Relaxed surfaces of Y2LaAg3F12 (P-6)

Miller indices refer to the conventional cell with roughly a = 6.3 Å, c = 7.1 Å. A slab's termination, or an adsorbate's site, needn't be the most stable one. Unless it was free, the lattice is the bulk crystal's, which may come from another functional.

A (11-20) slab (12 Ag, 48 F, 4 La and 8 Y atoms), relaxed in r2SCAN with the first 26 atoms held:
72
Lattice="7.1255 0 0 0 10.8499 0 0 0 28.258" pbc="T T F"
F 0 8.64 12.03
F 3.563 8.651 12.128
Ag 2.142 0 12.673
Ag 4.984 0 12.673
La 0 3.617 12.673
Ag 3.563 3.617 12.673
Y 1.806 7.233 12.673
Y 5.319 7.233 12.673
F 1.719 2.13 13.542
F 5.407 2.13 13.542
F 1.719 5.112 13.526
F 5.407 5.112 13.526
F 1.719 9.033 14.084
F 5.407 9.033 14.084
F 3.563 6.997 14.174
F 0 7.087 14.213
F 0 0.548 14.909
F 3.563 0.627 14.851
F 0 3.215 15.163
F 3.563 3.226 15.26
Y 1.806 1.808 15.806
Y 5.319 1.808 15.806
Ag 2.142 5.425 15.806
Ag 4.984 5.425 15.806
La 0 9.042 15.806
Ag 3.563 9.042 15.806
F 5.246 9.05 8.137
F 0.464 7.159 8.187
F 3.571 0.792 8.587
F 0.028 0.552 8.652
F 0.061 3.038 8.789
F 3.602 3.24 8.884
Ag 0.801 5.327 9.314
La 7.019 8.943 9.493
Ag 3.512 8.991 9.53
Y 1.819 1.771 9.578
Y 5.354 1.793 9.568
Ag 3.818 5.357 9.683
F 1.753 10.485 10.339
F 5.369 7.369 10.424
F 1.809 7.564 10.442
F 5.404 10.598 10.452
F 1.674 3.703 10.826
F 5.466 3.626 10.873
F 0.062 1.654 11.122
F 3.547 1.66 11.068
F 0.033 5.964 11.791
F 3.551 6.025 11.823
F 5.397 7.616 16.657
F 1.7 10.494 16.655
F 5.444 10.526 16.691
F 1.606 7.646 16.924
F 5.313 3.546 17.213
F 3.54 1.567 17.283
F 0.028 1.688 17.288
F 1.763 3.613 17.254
F 6.767 5.678 17.674
F 3.419 5.997 17.948
F 3.84 8.692 18.487
Y 5.268 6.892 18.805
Ag 4.48 0.05 18.92
La 7.088 3.575 18.877
Ag 3.586 3.5 19.006
F 6.986 8.201 18.985
Y 1.992 7.421 19.135
F 5.519 1.949 19.631
F 5.404 4.945 19.836
F 1.176 5.538 19.822
F 1.711 2.387 19.98
Ag 1.859 0.304 20.062
F 3.755 6.998 20.378
F 1.896 9.128 20.449

A (11-20) slab (12 Ag, 48 F, 4 La and 8 Y atoms), relaxed in r2SCAN with the first 26 atoms held:
72
Lattice="7.1255 0 0 0 10.8499 0 0 0 28.2973" pbc="T T F"
F 0 8.64 12.03
F 3.563 8.651 12.128
Ag 2.142 0 12.673
Ag 4.984 0 12.673
La 0 3.617 12.673
Ag 3.563 3.617 12.673
Y 1.806 7.233 12.673
Y 5.319 7.233 12.673
F 1.719 2.13 13.542
F 5.407 2.13 13.542
F 1.719 5.112 13.526
F 5.407 5.112 13.526
F 1.719 9.033 14.084
F 5.407 9.033 14.084
F 3.563 6.997 14.174
F 0 7.087 14.213
F 0 0.548 14.909
F 3.563 0.627 14.851
F 0 3.215 15.163
F 3.563 3.226 15.26
Y 1.806 1.808 15.806
Y 5.319 1.808 15.806
Ag 2.142 5.425 15.806
Ag 4.984 5.425 15.806
La 0 9.042 15.806
Ag 3.563 9.042 15.806
F 1.503 8.322 7.968
F 5.623 8.322 7.968
F 3.563 1.1 8.44
Ag 3.563 8.071 8.413
F 0 0.577 8.619
F 0 3.056 8.805
F 3.563 3.582 8.963
Ag 2.192 5.489 9.525
Ag 4.933 5.489 9.525
La 0 9.088 9.542
Y 1.784 1.83 9.567
Y 5.342 1.83 9.567
F 1.771 10.602 10.344
F 5.354 10.602 10.344
F 1.671 7.468 10.423
F 5.454 7.468 10.423
F 1.664 3.645 10.899
F 5.461 3.645 10.899
F 3.563 1.706 11.011
F 0 1.644 11.117
F 3.563 6.025 11.732
F 0 5.949 11.798
F 1.731 10.523 16.638
F 5.395 10.523 16.638
F 1.733 7.58 16.734
F 5.393 7.58 16.734
F 1.718 3.594 17.21
F 5.407 3.594 17.21
F 0 1.631 17.308
F 3.563 1.576 17.3
F 3.563 6.073 17.937
F 0 5.939 17.966
F 0 8.76 18.336
F 3.563 8.937 18.552
Ag 2.148 0.047 18.916
Ag 4.977 0.047 18.916
La 0 3.537 18.936
Y 1.785 7.098 18.958
Y 5.341 7.098 18.958
Ag 3.563 3.503 19.052
F 1.615 2.017 19.748
F 5.511 2.017 19.748
F 1.72 5.031 19.729
F 5.406 5.031 19.729
F 0 7.228 20.289
F 3.563 7.181 20.295

A (10-12) slab (12 Ag, 48 F, 4 La and 8 Y atoms), relaxed in r2SCAN with the first 27 atoms held:
72
Lattice="6.2642 0 0 0 12.9805 0 0 0 27.2327" pbc="T T F"
F 2.489 1.224 11.7
Ag 0 5.087 11.725
F 5.718 7.705 11.706
La 0 0.888 11.92
Ag 3.132 7.379 11.92
Y 3.132 3.391 12.437
Y 0 9.854 12.396
F 0.868 3.074 12.541
F 4 9.633 12.646
F 5.367 11.899 13.214
F 2.177 5.343 13.257
F 4.543 1.839 13.352
F 1.411 8.398 13.457
F 4.633 4.553 13.776
F 1.54 10.968 13.825
Ag 0 6.647 14.1
F 0.853 0.582 14.177
F 3.985 7.141 14.282
Ag 3.132 0.553 14.703
F 2.586 3.171 14.684
F 5.621 9.67 14.678
Ag 0 2.844 14.898
La 3.132 9.334 14.898
Y 3.132 5.32 15.374
Y 0 11.837 15.415
F 4 11.52 15.519
F 0.868 5.099 15.624
F 3.097 3.096 8.019
F 1.528 6.841 8.015
F 4.867 0.882 8.159
F 0.834 9.678 8.335
Ag 6.001 2.894 8.463
F 5.394 4.997 8.582
F 2.462 12.372 8.73
Ag 6.242 11.871 8.779
La 3.116 5.334 8.945
F 4.371 7.422 9.09
Y 3.146 1.323 9.417
Y 0.206 7.973 9.453
F 0.884 1.268 9.64
Ag 3.124 10.381 9.593
F 2.221 3.524 10.34
F 5.309 9.848 10.291
F 1.469 6.344 10.45
F 4.524 12.838 10.586
F 4.641 2.514 10.79
F 1.564 9.083 10.88
F 3.992 5.161 11.176
F 0.874 11.687 11.308
Ag 3.113 11.828 12.193
F 5.266 0.845 16.075
F 2.21 7.393 16.137
F 1.475 10.325 16.321
F 4.542 3.869 16.464
F 1.475 0.103 16.673
F 4.663 6.399 16.701
F 4.19 8.972 17.141
Ag 3.144 2.085 17.2
F 0.939 2.745 17.245
F 2.454 5.205 17.64
F 5.777 11.671 17.603
La 6.179 4.927 17.929
Ag 0.125 9.389 18.139
Y 6.138 0.937 18.199
Y 3.081 7.379 18.22
Ag 2.737 11.553 18.376
F 4.062 0.558 18.625
F 0.924 7.012 18.652
F 5.541 2.973 19.072
F 2.365 9.242 19.058
F 4.558 6.243 19.294
F 1.23 0.109 19.511

A (0001) slab (6 Ag, 24 F, 2 La and 4 Y atoms), relaxed in r2SCAN with the first 13 atoms held:
36
Lattice="6.2642 0 0 -3.1321 5.4249 0 0 0 29.5552" pbc="T T F"
La 3.132 1.808 12.804
F -0.643 2.21 12.804
F 1.54 3.763 12.804
F -0.897 4.877 12.804
F 3.985 0.313 14.522
F 1.411 1.817 14.522
F 4 3.295 14.522
Y 0 3.617 14.61
Ag 0 0 14.946
Ag 3.132 1.808 16.366
F -0.546 2.199 16.366
F 1.5 3.853 16.366
F -0.955 4.798 16.366
Ag 0 0 9.229
Ag 3.132 1.808 9.245
F -0.763 2.13 9.341
F 1.669 3.699 9.341
F -0.905 5.021 9.341
Y 0 3.617 10.777
F 4.055 0.313 11.145
F 1.376 1.756 11.145
F 3.965 3.355 11.145
Ag 0 0 12.05
Ag 0 0 17.867
Y 0 3.617 18.065
F 3.972 0.347 18.266
F 1.446 1.811 18.266
F 3.977 3.267 18.266
F -0.631 2.197 19.866
F 1.545 3.78 19.866
F -0.914 4.873 19.866
La 3.132 1.808 20.107
Y 0 3.617 21.491
F 3.731 0.197 21.88
F 1.437 2.095 21.88
F 4.228 3.133 21.88

A (10-10) slab (12 Ag, 48 F, 4 La and 8 Y atoms), relaxed in r2SCAN with the first 28 atoms held:
72
Lattice="6.2642 0 0 0 14.251 0 0 0 26.4899" pbc="T T F"
La 0 0 11.437
F 4.543 1.719 11.428
Ag 0 3.563 11.437
F 4.543 5.407 11.428
La 0 7.126 11.437
F 4.543 8.844 11.428
Ag 0 10.688 11.437
F 4.543 12.532 11.428
F 0.853 1.719 12.932
F 0.853 5.407 12.932
F 0.853 8.844 12.932
F 0.853 12.532 12.932
Ag 3.132 2.142 13.245
Ag 3.132 4.984 13.245
Ag 3.132 9.267 13.245
Ag 3.132 12.109 13.245
F 5.367 0 13.793
F 5.367 7.126 13.793
F 5.31 3.563 13.872
F 5.31 10.688 13.872
F 1.5 3.563 14.817
F 1.5 10.688 14.817
F 1.54 0 14.907
F 1.54 7.126 14.907
Y 0 1.806 15.053
Y 0 5.319 15.053
Y 0 8.932 15.053
Y 0 12.445 15.053
Ag 0.248 3.563 8.344
F 2.416 3.563 8.258
Ag 0.248 10.688 8.344
F 2.416 10.688 8.258
F 2.532 0 8.387
F 2.532 7.126 8.387
F 4.569 3.563 9.28
F 4.569 10.688 9.28
F 4.709 0 9.481
F 4.709 7.126 9.481
Y 3.114 1.746 9.686
Y 3.114 5.38 9.686
Y 3.114 8.871 9.686
Y 3.114 12.505 9.686
F 0.905 1.698 9.885
F 0.905 5.428 9.885
F 0.905 8.823 9.885
F 0.905 12.553 9.885
F 2.552 3.563 10.934
F 2.552 10.688 10.934
F 2.506 0 11.063
F 2.506 7.126 11.063
F 3.975 1.739 15.316
F 3.975 5.386 15.316
F 3.975 8.865 15.316
F 3.975 12.512 15.316
F 5.584 0 16.349
F 5.584 7.126 16.349
F 5.709 3.563 16.387
F 5.709 10.688 16.387
F 1.393 1.705 16.827
F 1.394 5.421 16.827
F 1.394 8.83 16.827
F 1.393 12.546 16.827
La 3.144 0 16.901
Ag 2.905 3.563 16.856
La 3.144 7.126 16.9
Ag 2.905 10.688 16.856
F 3.866 1.639 18.365
F 3.867 5.487 18.364
F 3.867 8.764 18.364
F 3.866 12.612 18.365
Ag 5.024 3.562 18.631
Ag 5.024 10.689 18.631
